Relaxed surfaces of NbLi3Te4 (P-43m)

Miller indices refer to the conventional cell with roughly a = 6.6 Å. A slab's termination, or an adsorbate's site, needn't be the most stable one. Unless it was free, the lattice is the bulk crystal's, which may come from another functional.

A (110) slab (18 Li, 6 Nb and 24 Te atoms), relaxed in r2SCAN:
48
Lattice="9.3838 0 0 0 13.2708 0 0 0 28.8558" pbc="T T F"
Te 3.976 5.083 7.776
Te 5.408 11.718 7.776
Li 6.619 4.795 8.683
Li 2.765 11.431 8.683
Te 2.533 0.987 9.509
Te 6.851 7.622 9.509
Nb 5.001 0.111 9.721
Te 6.704 2.116 9.738
Nb 4.383 6.746 9.721
Te 2.68 8.752 9.738
Li 4.078 3.359 10.002
Li 5.306 9.995 10.002
Li 7.317 0.558 12.017
Te 4.226 5.387 11.984
Li 2.066 7.194 12.017
Te 5.158 12.023 11.984
Li 2.708 0.12 12.181
Li 6.675 6.755 12.181
Te 9.204 5.476 12.295
Te 0.18 12.111 12.295
Nb 0.224 0.364 14.428
Te 2.408 1.832 14.428
Te 7.499 1.928 14.428
Li 0.283 3.699 14.428
Nb 9.16 6.999 14.428
Te 6.976 8.467 14.428
Te 1.885 8.563 14.428
Li 9.101 10.334 14.428
Te 9.204 5.476 16.56
Te 0.18 12.111 16.56
Li 2.708 0.12 16.675
Li 6.675 6.755 16.675
Li 7.317 0.558 16.838
Li 2.066 7.194 16.838
Te 4.226 5.387 16.871
Te 5.158 12.023 16.871
Li 4.078 3.359 18.854
Li 5.306 9.995 18.854
Nb 5.001 0.111 19.135
Te 6.704 2.116 19.117
Nb 4.383 6.746 19.135
Te 2.68 8.752 19.117
Te 2.533 0.987 19.346
Te 6.851 7.622 19.346
Li 6.619 4.795 20.173
Li 2.765 11.431 20.173
Te 3.976 5.083 21.079
Te 5.408 11.718 21.079

A (110) slab (9 Li, 3 Nb and 12 Te atoms), relaxed in r2SCAN with the first 12 atoms held:
24
Lattice="6.6354 0 0 0 9.3838 0 0 0 28.6547" pbc="T T F"
Te 1.517 4.692 11.881
Li 0 2.346 12.082
Li 0 7.038 12.082
Te 1.517 0 12.283
Nb 0 0 14.428
Li 3.318 0 14.428
Te 5.119 2.145 14.428
Te 5.119 7.239 14.428
Te 1.517 0 16.573
Li 0 2.346 16.774
Li 0 7.038 16.774
Te 1.517 4.692 16.975
Te 1.565 4.692 7.528
Li 0.179 2.462 7.714
Li 0.179 6.921 7.714
Te 5.094 2.508 9.699
Li 3.312 4.692 9.735
Te 5.094 6.876 9.699
Nb 6.626 4.692 9.764
Te 5.046 2.542 19.061
Nb 6.528 4.692 19.069
Te 5.046 6.842 19.061
Li 3.197 4.692 19.22
Te 1.268 4.692 21.25

A (100) slab (12 Li, 4 Nb and 16 Te atoms), relaxed in r2SCAN:
32
Lattice="6.6354 0 0 0 13.2708 0 0 0 28.0508" pbc="T T F"
Li 0 0 7.775
Te 5.144 5.103 9.029
Te 1.492 8.167 9.029
Te 1.524 1.518 9.358
Te 5.111 11.753 9.358
Nb 0 6.635 10.514
Li 3.318 6.635 10.52
Li 6.481 3.394 10.734
Li 0.154 9.877 10.734
Nb 0 0 10.902
Li 3.318 0 10.897
Te 1.534 5.128 12.059
Te 5.101 8.143 12.059
Te 5.13 1.519 12.397
Te 1.505 11.752 12.397
Li 0 6.635 13.796
Li 0 0 14.254
Te 5.13 5.116 15.653
Te 1.505 8.154 15.653
Te 1.534 1.508 15.991
Te 5.101 11.763 15.991
Nb 0 6.635 17.149
Li 3.318 6.635 17.154
Li 6.481 3.241 17.317
Li 0.154 10.029 17.317
Nb 0 0 17.537
Li 3.318 0 17.531
Te 1.524 5.118 18.692
Te 5.111 8.153 18.692
Te 5.144 1.532 19.022
Te 1.492 11.739 19.022
Li 0 6.635 20.275

A (210) slab (12 Li, 4 Nb and 16 Te atoms), relaxed in r2SCAN with the first 15 atoms held:
32
Lattice="6.6354 0 0 0 14.8372 0 0 0 28.6845" pbc="T T F"
Li 0 0 11.841
Te 1.517 2.289 12.392
Te 5.119 9.835 12.647
Li 0 4.451 13.325
Nb 0 11.87 13.325
Li 3.318 11.87 13.325
Te 5.119 13.905 14.003
Te 1.517 6.613 14.257
Li 0 8.902 14.809
Te 1.517 11.191 15.36
Te 5.119 3.9 15.614
Nb 0 5.935 16.292
Li 3.318 5.935 16.292
Li 0 13.353 16.292
Te 5.119 7.97 16.971
Li 0.452 1.237 7.827
Te 1.596 3.589 8.305
Te 5.157 0.909 9.644
Nb 0.041 2.992 10.334
Li 3.357 2.955 10.391
Te 5.197 5.018 10.962
Te 1.521 12.444 11.288
Li 1.177 8.812 12.342
Te 1.555 0.635 17.183
Li 0.023 2.913 17.752
Te 1.497 5.259 18.287
Te 5.149 12.697 18.514
Nb 0.048 14.762 19.235
Li 3.367 14.766 19.2
Te 5.209 1.915 19.956
Li 0.376 11.806 20.231
Te 1.575 13.991 21.215

A (321) slab (18 Li, 6 Nb and 24 Te atoms), relaxed in r2SCAN with the first 24 atoms held:
48
Lattice="11.4928 0 0 3.8309 14.3341 0 0 0 28.0803" pbc="T T F"
Te 6.786 3.627 11.595
Li 9.577 3.584 11.823
Li 5.746 10.751 11.823
Te 2.955 10.531 11.899
Li 1.915 1.024 12.71
Nb 3.831 8.191 12.71
Te 6.458 8.191 12.71
Te 10.617 1.199 12.862
Te 6.786 12.842 13.369
Li 1.915 5.631 13.597
Li 9.577 12.798 13.597
Te 10.617 5.412 13.673
Te 2.627 3.072 14.484
Nb 11.493 3.072 14.484
Li 13.408 10.239 14.484
Te 10.617 10.414 14.636
Te 2.955 7.723 15.142
Te 6.786 0.293 15.446
Li 9.577 0.512 15.37
Li 5.746 7.679 15.37
Li 9.577 5.119 16.257
Nb 11.493 12.286 16.257
Te 14.12 12.286 16.257
Te 6.786 5.295 16.409
Te 6.969 2.29 7.524
Li 9.593 2.008 7.92
Te 6.947 6.498 8.437
Nb 7.766 4.184 9.181
Te 10.409 4.148 9.28
Te 6.633 11.479 9.277
Li 9.243 10.898 9.624
Li 5.875 1.552 9.981
Te 2.989 1.304 10.1
Te 10.244 13.139 10.848
Li 5.765 6.094 10.888
Nb 7.606 13.31 10.857
Te 2.936 6.393 11.105
Li 3.858 12.683 13.607
Te 10.582 2.673 16.996
Li 12.178 9.402 17.166
Li 9.15 9.782 17.195
Te 10.489 7.216 17.696
Li 7.796 3.357 18.04
Nb 7.926 6.723 18.301
Te 6.642 8.951 18.371
Te 10.799 11.536 18.64
Li 10.511 4.83 19.098
Te 8.032 5.062 20.335
